Relaxed point defects in Y2I3 (C2/m)

Each is one defect in a periodic cell, named by the atoms that it adds and removes. Nearby atoms may have rearranged, and its site needn't be the most stable one. Unless it was free, the lattice is the bulk crystal's, which may come from another functional.

I in place of one Y atom (I31Y19, charge +1, atomic moments summing to 1.6 μB), loosely relaxed in r2SCAN+rVV10:
50
Lattice="-6.1972 0 9.6988 -9.1133 10.1394 -0.2693 -9.1133 -10.1394 -0.2693" pbc="T T T"
I -15.415 -0.001 -0.358
I -6.103 -2.015 -0.09
I -6.093 2.017 -0.091
I -6.222 -5.987 -0.036
I -6.219 5.985 -0.023
I -9.597 -7.817 1.791
Y -12.822 -3.96 1.843
Y -12.826 3.962 1.845
I -9.596 7.816 1.792
Y -3.567 -2.234 1.878
Y -12.864 0.001 1.86
Y -3.558 2.238 1.867
I -9.705 -3.923 1.969
I -9.721 0.001 1.989
I -9.709 3.925 1.977
I -15.477 -4.012 3.389
I -15.527 -0.008 3.382
I -15.479 4.009 3.392
I -6.196 -2.052 3.586
I -6.19 2.043 3.583
I -2.707 0 3.82
Y -10.479 -6.042 4.114
Y -10.493 6.056 4.116
Y -10.608 -1.994 4.184
Y -10.62 1.996 4.185
Y -13.78 -6.005 5.025
Y -13.783 -1.984 5.001
Y -13.793 1.981 5.004
Y -13.786 6.006 5.031
I -18.284 -1.961 5.532
I -18.265 1.988 5.538
Y -5.057 -0.004 5.63
I -8.883 -4 5.778
I -8.799 0.014 5.773
I -8.889 4.017 5.769
I -14.675 -3.974 7.197
Y -20.763 -2.158 7.209
I -14.628 -0.001 7.224
Y -20.758 2.146 7.202
I -14.676 3.976 7.202
I -14.801 -7.938 7.312
Y -11.552 -4.022 7.318
Y -11.492 -0.004 7.333
Y -11.551 4.019 7.316
I -14.804 7.941 7.321
I -18.145 -5.892 9.123
I -18.159 5.887 9.141
I -18.254 -1.976 9.26
I -18.252 1.972 9.261
I -8.936 -0.008 9.491

I in place of one Y atom (I31Y19, charge -1, atomic moments summing to 0.5 μB), loosely relaxed in r2SCAN+rVV10:
50
Lattice="-6.1972 0 9.6988 -9.1133 10.1394 -0.2693 -9.1133 -10.1394 -0.2693" pbc="T T T"
I -15.376 0.005 -0.372
I -6.152 -2.053 -0.072
I -6.142 2.054 -0.073
I -6.222 -6.042 -0.047
I -6.223 6.037 -0.044
I -9.522 -7.704 1.737
I -9.521 7.704 1.735
Y -12.842 -3.993 1.821
Y -12.912 0.001 1.846
Y -12.846 3.994 1.824
I -9.727 -3.894 1.998
Y -3.536 -2.304 1.99
I -9.777 0 2.034
Y -3.523 2.309 1.984
I -9.733 3.897 2
I -15.575 -0.009 3.348
I -15.485 -4.077 3.37
I -15.49 4.071 3.373
I -6.178 -1.971 3.624
I -6.166 1.964 3.617
I -2.531 -0.002 3.725
Y -10.474 -6.048 4.135
Y -10.48 6.063 4.133
Y -10.695 -1.995 4.223
Y -10.708 1.997 4.22
Y -13.71 -6.054 4.98
Y -13.876 -2 5.008
Y -13.888 1.997 5.011
Y -13.712 6.054 4.981
I -18.188 -1.981 5.527
I -18.176 2.007 5.532
Y -4.753 0.001 5.593
I -8.913 -3.963 5.804
I -8.929 0.013 5.826
I -8.917 3.974 5.788
Y -20.737 -2.15 7.125
Y -20.741 2.145 7.113
I -14.693 -4.041 7.186
I -14.714 0 7.244
I -14.695 4.045 7.192
I -14.773 -7.994 7.264
Y -11.579 -4.054 7.339
Y -11.581 4.044 7.333
I -14.767 7.998 7.271
Y -11.585 -0.004 7.376
I -18.144 -5.91 9.129
I -18.157 5.904 9.141
I -18.226 -1.973 9.263
I -18.234 1.971 9.265
I -9.035 -0.008 9.536
